Relaxed structures from a DFT study of Mg on Si's site next to a vacancy of O in SiO2 (P3221)

They can include metastable forms, forms that only their symmetry keeps from distorting, and reference structures, such as a clean host or a free molecule. Many lattices were held, and may come from another functional. Learned potentials proposed many of the starting structures, and made any amorphous part.

A supercell with the defect (1 Mg, 95 O and 47 Si atoms), relaxed in r2SCAN:
143
Lattice="-12.2981 4.2602 0 -2.4596 -12.7805 0 7.3788 4.2602 10.8321" pbc="T T T"
Mg -13.293 -6.396 0.031
Si -6.103 -1.921 0.044
Si -6.115 -10.5 0.064
Si -8.523 -6.297 0.07
O -2.17 -6.167 0.448
O -7.008 -6.046 0.593
O -12.026 2.548 0.632
O -7.115 2.595 0.626
O -4.678 -10.232 0.705
O -11.648 -5.925 0.701
O -9.583 -1.783 0.678
O -4.652 -1.711 0.716
O -12.043 -2.57 1.134
O -2.188 -2.483 1.135
O -9.557 1.808 1.145
O -4.592 -6.765 1.162
O -7.109 -2.487 1.173
O -4.689 1.746 1.189
O -9.336 -6.912 1.32
O -2.208 -10.976 1.352
Si -1.228 -6.591 1.711
Si -6.062 -6.547 1.805
Si -8.57 -2.288 1.83
Si -3.627 -2.278 1.836
Si -11.026 2.01 1.774
Si -6.148 2.051 1.798
Si -3.66 -10.779 1.865
Si -10.857 -6.609 1.866
O -1.781 -7.952 2.365
O -6.577 -7.932 2.445
O -4.148 -3.692 2.42
O -11.541 0.593 2.363
O -1.835 0.61 2.426
O -6.742 0.688 2.428
O -11.47 -8.001 2.511
O -9.074 -3.678 2.465
O -1.192 -5.398 2.809
O -6.008 -5.435 2.979
O -8.486 -1.173 3.009
O 1.314 -1.173 2.981
O -6.046 3.136 2.995
O -3.712 -9.677 3.084
O -3.528 -1.253 3.083
O -10.732 -5.643 3.172
Si -0.203 -4.317 3.489
Si -7.521 -8.525 3.617
Si -2.679 -8.55 3.581
Si -5.07 -4.286 3.615
Si -7.533 -0.033 3.625
Si -10.056 4.244 3.612
Si -9.946 -4.346 3.656
Si -2.601 -0.057 3.657
O -3.534 -7.329 4.195
O -11.032 -3.278 4.204
O -1.076 -3.161 4.2
O -8.416 -7.362 4.282
O -5.998 -3.131 4.254
O 1.344 1.139 4.273
O -8.471 1.047 4.42
O -3.546 1.026 4.389
O 0.713 -5.002 4.632
O -1.7 -9.124 4.742
O -6.48 -0.606 4.705
O -1.532 -0.636 4.741
O -4.139 -4.876 4.797
O -8.934 -4.798 4.845
O -4.124 3.586 4.758
O -9.284 3.535 4.894
Si 1.247 -6.364 5.303
Si -3.588 -6.267 5.402
Si -8.468 -6.23 5.434
Si -6.009 -1.992 5.403
Si -1.057 -2.043 5.362
Si -8.483 2.281 5.429
Si 1.291 2.288 5.407
Si -3.594 2.231 5.452
O -9.54 -1.879 5.819
O -2.118 -6.031 6.027
O 0.471 -1.915 5.971
O 2.761 2.521 6.035
O -7.047 2.73 5.976
O -7.001 -6.06 6.067
O -4.549 -1.818 6.062
O -2.167 2.478 6.145
O -7.088 -2.375 6.543
O -4.554 -6.859 6.553
O 0.331 -6.769 6.571
O -2.027 -2.481 6.569
O -4.643 1.783 6.615
O 0.317 1.801 6.608
O -7.051 6.073 6.579
O 2.978 -2.626 6.877
Si -8.587 -2.217 7.079
Si -5.997 -6.586 7.219
Si -1.133 -6.519 7.209
Si -3.515 -2.328 7.21
Si 3.784 2.078 7.2
Si -6.089 2.153 7.164
Si 1.306 -2.235 7.295
Si -1.131 2.005 7.294
O -6.888 0.823 7.662
O -3.946 -3.773 7.775
O -1.658 -7.881 7.89
O 3.242 -7.771 7.892
O 3.291 0.701 7.897
O -4.103 4.819 7.86
O 3.515 -5.162 8.045
O 0.863 -3.597 7.992
O -1.593 0.609 7.963
Si 3.882 -3.624 8.099
O -1.048 -5.369 8.341
O 1.402 -1.013 8.313
O 3.827 3.227 8.331
O -5.897 -5.483 8.368
O -3.453 -1.196 8.365
O -1.07 3.146 8.44
O -6.056 3.18 8.391
Si -5.063 -4.196 8.909
Si 2.294 -8.43 9.025
Si 2.31 0.128 9.039
Si -5.062 4.285 9.043
Si -0.179 -4.247 9.082
Si -2.578 -0.049 9.079
Si -0.162 4.327 9.059
O -6.006 -2.986 9.23
O 3.525 -2.981 9.503
O -1.098 5.503 9.642
O 1.339 -7.316 9.688
O -1.125 -3.086 9.657
O -3.549 1.112 9.651
O 1.362 1.263 9.66
O -5.987 5.45 9.654
O -4.214 -4.767 10.201
O 3.19 -0.526 10.23
O -4.175 3.608 10.207
O 5.666 3.682 10.171
O 0.712 -4.851 10.273
O -1.686 -0.64 10.294
O 0.749 3.735 10.265
Si 3.684 -1.964 10.776
Si -3.643 2.215 10.831
Si 6.2 2.31 10.818
Si -1.203 6.631 10.807
